Relaxed structures: Pnma CaTiO3(100) on Cmcm CaPtO3(110)

1 cell of CaTiO3(100) on 1 of CaPtO3(110), with [001] along [1-10]; the film is strained by −3.5% and −3.6% in the plane and +2.7% along its normal. The learned potential PET-MAD placed the film on the substrate, for up to three pairs of terminations. DFT then relaxed up to 6 Å on each side of the interface, with the rest of the substrate held and the rest of the film rigid, and the same atoms of each slab alone.

The interface (30 Ca, 90 O, 16 Pt and 14 Ti atoms), relaxed in r2SCAN+rVV10:
150
Lattice="5.169 0 0 0 7.3569 0 0 0 56" pbc="T T F"
O 3.294 3.848 6.695
O 3.296 7.208 6.694
Ca 4.43 1.849 7.117
O 1.185 5.524 7.411
Pt 1.821 3.723 7.872
Pt 1.823 7.325 7.87
Ca 4.245 5.526 8.14
O 2.482 1.846 8.168
O 5.115 0.323 8.913
O 5.117 3.361 8.912
O 2.249 3.976 9.794
O 2.246 7.058 9.792
Ca 3.471 1.84 10.155
O 4.982 5.518 10.466
Pt 0.562 3.679 10.828
Pt 0.561 7.355 10.828
O 1.331 1.838 11.104
Ca 2.967 5.518 11.524
O 4.042 0.347 11.944
O 4.042 3.331 11.944
O 1.294 4.026 12.716
O 1.294 7.009 12.716
Ca 2.44 1.839 13.082
O 3.996 5.518 13.578
Pt 4.775 0 13.827
Pt 4.775 3.679 13.827
O 0.385 1.839 14.075
Ca 1.94 5.518 14.572
O 3.087 0.347 14.937
O 3.087 3.331 14.937
O 0.339 4.026 15.71
O 0.339 7.009 15.71
Ca 1.485 1.839 16.075
O 3.041 5.518 16.572
Pt 3.82 0 16.82
Pt 3.82 3.679 16.82
O 4.599 1.839 17.069
Ca 0.986 5.518 17.565
O 2.132 0.347 17.931
O 2.132 3.331 17.931
O 4.553 4.026 18.703
O 4.553 7.009 18.703
Ca 0.53 1.839 19.069
O 2.086 5.518 19.565
Pt 2.865 0 19.814
Pt 2.865 3.679 19.814
O 3.644 1.839 20.062
Ca 0.03 5.518 20.558
O 1.177 0.347 20.924
O 1.177 3.331 20.924
O 3.598 4.026 21.697
O 3.598 7.009 21.697
Ca 4.744 1.839 22.062
O 1.131 5.518 22.558
Pt 1.91 0 22.807
Pt 1.91 3.679 22.807
O 2.689 1.839 23.055
Ca 4.245 5.518 23.552
O 0.222 0.347 23.917
O 0.222 3.331 23.917
O 2.641 4.018 24.685
O 2.641 7.017 24.685
Ca 3.764 1.839 25.089
O 0.192 5.518 25.523
Pt 0.957 0.009 25.788
Pt 0.957 3.67 25.789
O 1.729 1.839 26.098
Ca 3.327 5.518 26.494
O 4.439 0.338 26.917
O 4.438 3.34 26.916
O 1.708 4.013 27.64
O 1.708 7.021 27.64
Ca 2.803 1.839 28.208
O 4.47 5.517 28.511
Pt 0.053 3.683 28.77
Pt 0.053 7.352 28.77
O 0.753 1.839 29.098
Ca 2.371 5.517 29.334
O 3.582 0.354 29.933
O 3.582 3.323 29.933
O 0.973 4.026 30.54
O 0.973 7.009 30.54
Ca 5.105 1.839 31.256
O 3.005 5.517 31.534
Ti 2.599 0.026 31.629
Ti 2.599 3.652 31.63
O 2.142 1.839 31.808
Ca 0.049 5.517 32.001
O 4.11 0.326 32.781
O 4.11 3.351 32.781
O 1.534 3.995 33.269
O 1.534 7.039 33.268
Ca 2.658 1.838 34.119
O 4.732 5.517 34.306
Ti 0.009 0.002 34.424
Ti 0.009 3.674 34.424
O 0.434 1.838 34.564
Ca 2.515 5.518 34.733
O 3.638 0.319 35.58
O 3.638 3.357 35.58
O 1.051 3.998 36.052
O 1.051 7.036 36.051
Ca 5.101 1.838 36.903
O 3.013 5.516 37.081
Ti 2.586 0 37.209
Ti 2.586 3.676 37.208
O 2.158 1.838 37.337
Ca 0.072 5.517 37.514
O 4.114 0.311 38.372
O 4.114 3.365 38.373
O 1.53 3.989 38.84
O 1.53 7.045 38.841
Ca 2.655 1.838 39.699
O 4.742 5.517 39.877
Ti 0.001 3.678 40.003
Ti 0.002 7.355 40.004
O 0.429 1.838 40.132
Ca 2.515 5.517 40.31
O 3.641 0.31 41.168
O 3.642 3.366 41.169
O 1.057 3.989 41.635
O 1.057 7.045 41.637
Ca 5.101 1.838 42.494
O 3.013 5.516 42.672
Ti 2.586 0 42.8
Ti 2.586 3.676 42.799
O 2.158 1.838 42.928
Ca 0.072 5.517 43.105
O 4.114 0.311 43.963
O 4.114 3.365 43.964
O 1.534 4.011 44.433
O 1.534 7.022 44.433
Ca 2.694 1.838 45.25
O 4.718 5.517 45.475
Ti 0.07 3.695 45.611
Ti 0.07 7.338 45.612
O 0.404 1.839 45.708
Ca 2.506 5.517 45.935
O 3.594 0.273 46.751
O 3.594 3.403 46.752
O 1.048 3.949 47.196
O 1.047 7.086 47.195
Ca 0.083 1.841 48.1
Ti 2.814 0.073 48.408
Ti 2.814 3.606 48.408
Ca 0.142 5.519 48.684
O 2.538 5.519 48.698
O 2.2 1.84 48.784
O 4.315 0.112 49.312
O 4.315 3.57 49.313

The strained slab of Pnma CaTiO3(100) alone (14 Ca, 42 O and 14 Ti atoms), relaxed in r2SCAN+rVV10:
70
Lattice="5.169 0 0 0 7.3569 0 0 0 32" pbc="T T F"
O 0.871 3.8 6.689
O 0.871 7.238 6.689
O 2.999 5.519 7.219
O 2.623 1.84 7.333
Ca 5.054 1.84 7.309
Ti 2.369 3.759 7.594
Ti 2.369 7.278 7.594
Ca 5.108 5.519 7.916
O 4.141 0.273 8.798
O 4.141 3.407 8.798
O 1.588 3.963 9.249
O 1.588 7.074 9.249
Ca 2.686 1.84 10.041
O 4.779 5.518 10.305
Ti 5.113 0.02 10.394
Ti 5.113 3.659 10.394
O 0.475 1.84 10.525
Ca 2.49 5.518 10.761
O 3.643 0.34 11.557
O 3.643 3.339 11.557
O 1.067 3.995 12.051
O 1.067 7.041 12.051
Ca 5.097 1.839 12.896
O 3.01 5.518 13.075
Ti 2.583 0.001 13.202
Ti 2.582 3.677 13.202
O 2.154 1.839 13.33
Ca 0.068 5.518 13.508
O 4.111 0.312 14.365
O 4.111 3.366 14.367
O 1.526 3.99 14.834
O 1.526 7.046 14.835
Ca 2.652 1.839 15.693
O 4.738 5.518 15.87
Ti 5.167 0 15.998
Ti 5.167 3.679 15.997
O 0.425 1.839 16.125
Ca 2.512 5.518 16.304
O 3.638 0.311 17.161
O 3.639 3.367 17.162
O 1.054 3.99 17.629
O 1.054 7.046 17.63
Ca 5.097 1.839 18.488
O 3.01 5.518 18.666
Ti 2.583 0.001 18.794
Ti 2.582 3.677 18.793
O 2.154 1.839 18.921
Ca 0.068 5.518 19.099
O 4.111 0.312 19.957
O 4.111 3.366 19.958
O 1.53 4.012 20.427
O 1.53 7.023 20.427
Ca 2.69 1.84 21.244
O 4.714 5.518 21.469
Ti 0.066 3.697 21.604
Ti 0.066 7.339 21.605
O 0.401 1.84 21.702
Ca 2.502 5.518 21.929
O 3.59 0.274 22.745
O 3.59 3.404 22.746
O 1.044 3.95 23.189
O 1.044 7.088 23.189
Ca 0.079 1.842 24.094
Ti 2.811 0.074 24.402
Ti 2.81 3.607 24.402
Ca 0.138 5.52 24.678
O 2.534 5.52 24.692
O 2.197 1.841 24.777
O 4.312 0.113 25.306
O 4.311 3.571 25.307

The interface (30 Ca, 90 O, 16 Pt and 14 Ti atoms), relaxed in r2SCAN+rVV10:
150
Lattice="5.169 0 0 0 7.3569 0 0 0 57.6" pbc="T T F"
O 0.733 0.928 7.239
O 3.147 4.321 7.796
Ca 4.322 2.398 7.908
O 0.853 5.71 8.494
Pt 1.425 0.264 8.859
Pt 1.645 3.95 8.924
O 2.377 2.01 9.032
Ca 4.006 5.598 9.514
O 5.011 3.416 9.987
O 5.018 0.347 10.065
O 2.223 3.99 10.828
O 2.263 7.033 10.758
Ca 3.392 1.832 11.096
O 4.973 5.515 11.624
Pt 0.545 3.674 11.896
Pt 0.584 7.351 11.906
O 1.341 1.837 12.133
Ca 2.92 5.553 12.606
O 4.042 0.347 12.999
O 4.042 3.331 12.999
O 1.294 4.026 13.772
O 1.294 7.009 13.772
Ca 2.44 1.839 14.137
O 3.996 5.518 14.633
Pt 4.775 0 14.882
Pt 4.775 3.679 14.882
O 0.385 1.839 15.131
Ca 1.94 5.518 15.627
O 3.087 0.347 15.992
O 3.087 3.331 15.992
O 0.339 4.026 16.765
O 0.339 7.009 16.765
Ca 1.485 1.839 17.131
O 3.041 5.518 17.627
Pt 3.82 0 17.875
Pt 3.82 3.679 17.875
O 4.599 1.839 18.124
Ca 0.986 5.518 18.62
O 2.132 0.347 18.986
O 2.132 3.331 18.986
O 4.553 4.026 19.758
O 4.553 7.009 19.758
Ca 0.53 1.839 20.124
O 2.086 5.518 20.62
Pt 2.865 0 20.869
Pt 2.865 3.679 20.869
O 3.644 1.839 21.117
Ca 0.03 5.518 21.614
O 1.177 0.347 21.979
O 1.177 3.331 21.979
O 3.598 4.026 22.752
O 3.598 7.009 22.752
Ca 4.744 1.839 23.117
O 1.131 5.518 23.614
Pt 1.91 0 23.862
Pt 1.91 3.679 23.862
O 2.689 1.839 24.111
Ca 4.245 5.518 24.607
O 0.222 0.347 24.973
O 0.222 3.331 24.973
O 2.642 4.019 25.741
O 2.641 7.017 25.741
Ca 3.765 1.839 26.144
O 0.192 5.518 26.579
Pt 0.957 0.009 26.844
Pt 0.957 3.67 26.844
O 1.729 1.839 27.153
Ca 3.327 5.518 27.549
O 4.438 0.338 27.972
O 4.438 3.34 27.972
O 1.708 4.014 28.695
O 1.708 7.021 28.695
Ca 2.803 1.84 29.263
O 4.471 5.518 29.566
Pt 0.054 3.683 29.825
Pt 0.054 7.353 29.825
O 0.753 1.84 30.153
Ca 2.371 5.518 30.389
O 3.582 0.354 30.988
O 3.583 3.324 30.988
O 0.974 4.026 31.595
O 0.973 7.01 31.595
Ca 5.107 1.839 32.312
O 3.006 5.518 32.589
Ti 2.601 0.026 32.684
Ti 2.601 3.652 32.684
O 2.143 1.839 32.864
Ca 0.051 5.518 33.056
O 4.111 0.326 33.836
O 4.112 3.353 33.836
O 1.536 3.996 34.324
O 1.535 7.04 34.324
Ca 2.66 1.839 35.174
O 4.733 5.518 35.361
Ti 0.011 0.002 35.48
Ti 0.011 3.675 35.479
O 0.436 1.839 35.618
Ca 2.517 5.518 35.788
O 3.64 0.32 36.635
O 3.64 3.358 36.635
O 1.052 3.999 37.106
O 1.052 7.037 37.106
Ca 5.103 1.839 37.957
O 3.015 5.518 38.136
Ti 2.588 0.001 38.263
Ti 2.588 3.677 38.263
O 2.16 1.839 38.391
Ca 0.074 5.518 38.569
O 4.117 0.312 39.426
O 4.116 3.366 39.428
O 1.532 3.99 39.895
O 1.532 7.046 39.896
Ca 2.657 1.839 40.754
O 4.744 5.518 40.931
Ti 0.003 0 41.059
Ti 0.003 3.679 41.058
O 0.431 1.839 41.186
Ca 2.517 5.518 41.365
O 3.643 0.311 42.222
O 3.644 3.367 42.223
O 1.059 3.99 42.69
O 1.059 7.046 42.691
Ca 5.103 1.839 43.549
O 3.015 5.518 43.727
Ti 2.588 0.001 43.855
Ti 2.588 3.677 43.854
O 2.16 1.839 43.982
Ca 0.074 5.518 44.16
O 4.117 0.312 45.018
O 4.116 3.366 45.019
O 1.536 4.012 45.488
O 1.536 7.023 45.488
Ca 2.696 1.84 46.305
O 4.72 5.518 46.53
Ti 0.071 3.697 46.665
Ti 0.072 7.339 46.666
O 0.406 1.84 46.763
Ca 2.508 5.518 46.99
O 3.596 0.274 47.806
O 3.596 3.404 47.807
O 1.049 7.088 48.25
O 1.05 3.95 48.25
Ca 0.085 1.842 49.155
Ti 2.816 0.074 49.463
Ti 2.816 3.607 49.463
Ca 0.143 5.52 49.739
O 2.202 1.841 49.839
O 2.54 5.52 49.753
O 4.317 0.113 50.367
O 4.316 3.571 50.368
